Relaxed structures from a DFT study of the aqueous oxidation of the Ge-Si bond of Ge(GeH3)(SiH3)(OH)-SiH3 (a cluster model of SiGe) by H2O2; 3 further explicit waters, multistep oxidation

They can include metastable forms and fragments. Learned potentials proposed many of the starting structures.

The reactants' complex (2 Ge, 18 H, 6 O and 2 Si atoms, singlet), relaxed in B3LYP-D4 in a continuum of water:
28
pbc="F F F"
O -0.691 -0.04 0.538
Ge 0.618 1.048 -0.22
Si -0.499 2.298 -1.94
Ge 2.304 -0.527 -1.024
Si 1.446 2.439 1.559
O -2.392 -1.157 -1.192
O -1.455 -1.61 -2.193
O 0.229 -2.46 1.348
O -0.419 -3.762 -0.957
O -2.013 1.308 2.508
H -1.191 0.439 1.247
H -1.705 2.948 -1.365
H -0.91 1.415 -3.06
H 0.416 3.348 -2.459
H 2.916 -1.291 0.168
H 1.688 -1.535 -2.009
H 3.419 0.263 -1.737
H 0.451 3.475 1.936
H 2.692 3.11 1.104
H 1.749 1.6 2.747
H -1.796 -0.702 -0.531
H -1.092 -2.447 -1.787
H 1.193 -2.374 1.414
H -0.088 -1.551 1.107
H -0.168 -3.355 -0.087
H -1.082 -4.435 -0.74
H -2.113 2.248 2.287
H -1.509 1.307 3.337

The products' complex (2 Ge, 18 H, 6 O and 2 Si atoms, singlet), relaxed in B3LYP-D4 in a continuum of water:
28
pbc="F F F"
O 1.606 0.179 -0.444
Ge 0.46 -1.219 -0.665
Si 1.529 -3.06 0.454
Ge -0.338 -1.298 -2.973
Si -1.598 -1.043 1.809
O -1.017 -0.702 0.305
O -1.635 1.91 -0.612
O 0.675 2.199 -2.03
O -0.661 3.11 1.678
O 1.33 1.269 2.04
H 2.18 1.654 2.298
H 2.548 -3.62 -0.467
H 0.515 -4.094 0.773
H 2.179 -2.577 1.697
H -0.958 -2.681 -3.244
H 0.846 -1.061 -3.927
H -1.4 -0.202 -3.164
H -0.578 -1.78 2.599
H -1.942 0.223 2.5
H -2.818 -1.882 1.703
H -1.527 0.968 -0.363
H -1.273 3.012 2.423
H -0.22 2.142 -1.604
H 0.542 1.9 -2.942
H -1.363 2.394 0.205
H 0.069 2.465 1.861
H 1.364 0.923 -1.055
H 1.484 0.872 1.145

An intermediate (2 Ge, 18 H, 6 O and 2 Si atoms, singlet), relaxed in B3LYP-D4 in a continuum of water:
28
pbc="F F F"
O 0.038 0.195 -1.31
Ge -1.033 0.869 0.308
Si -2.859 1.751 -1.052
Ge 0.247 2.998 0.559
Si -0.716 -1.541 2
O -0.595 -2.953 3.022
O 0.445 -3.84 2.522
O 2.344 -0.689 -0.459
O 2.219 -3.298 0.334
O 0.558 2.073 -3.111
H 0.931 -0.165 -1
H -2.466 2.682 -2.151
H -3.661 0.665 -1.69
H -3.798 2.502 -0.166
H 0.345 3.907 -0.7
H -0.348 3.896 1.677
H 1.717 2.727 0.981
H 0.626 -0.936 2.108
H -1.033 -2.122 0.679
H -1.808 -0.927 2.781
H -0.069 -4.619 2.239
H 1.599 -3.453 1.076
H 2.576 -0.172 0.329
H 2.288 -1.628 -0.145
H 1.87 -3.836 -0.394
H -0.128 2.115 -3.796
H 0.233 0.887 -2.008
H 0.478 2.915 -2.632

An intermediate (2 Ge, 18 H, 6 O and 2 Si atoms, singlet), relaxed in B3LYP-D4 in a continuum of water:
28
pbc="F F F"
O -0.564 1.215 1.269
Ge 0.67 1.68 -0.334
Si -0.799 3.483 -1.084
Ge -0.302 -0.041 -1.881
Si 3.249 -1.959 -0.666
O 2.729 -1.141 0.727
O 3.407 0.143 0.779
O -2.937 0.168 0.574
O -1.738 -2.277 1.304
O 0.438 -0.945 2.34
H -1.478 0.913 1.013
H -0.67 4.72 -0.256
H -0.438 3.874 -2.479
H -2.253 3.141 -1.094
H -0.068 -1.486 -1.362
H 0.389 0.011 -3.272
H -1.829 0.039 -2.182
H 2.494 -3.226 -0.585
H 4.71 -2.177 -0.586
H 2.906 -1.172 -1.868
H 2.683 0.767 0.479
H -2.289 -2.742 1.951
H -3.744 0.481 1.012
H -3.108 0.247 -0.379
H -2.255 -1.48 1.053
H 1.221 -1.113 1.776
H -0.155 0.422 1.749
H -0.272 -1.544 2.003

An intermediate (2 Ge, 18 H, 6 O and 2 Si atoms, singlet), relaxed in B3LYP-D4 in a continuum of water:
28
pbc="F F F"
O 0.599 -1.064 -0.607
Ge -1.211 -0.449 -0.617
Si -2.484 -2.315 -1.444
Ge -1.176 1.334 -2.303
Si -1.777 0.244 1.623
O 0.086 0.448 2.106
O 0.869 -0.783 2.104
O 3.548 -0.176 1.678
O 2.534 0.594 -0.578
O 1.236 2.364 0.662
H 0.754 -1.863 -1.134
H -3.882 -1.876 -1.692
H -2.503 -3.427 -0.457
H -1.914 -2.827 -2.719
H -0.204 0.965 -3.444
H -2.579 1.554 -2.909
H -0.711 2.674 -1.691
H -1.766 1.694 2.001
H -3.269 0.235 1.188
H -1.917 -0.843 2.638
H 0.851 -1.056 1.153
H 3.071 0.248 0.216
H 2.653 -0.412 2.023
H 4.063 -0.998 1.711
H 1.779 -0.098 -0.696
H 0.528 2.744 0.117
H 2.035 1.414 -0.172
H 0.786 1.678 1.243
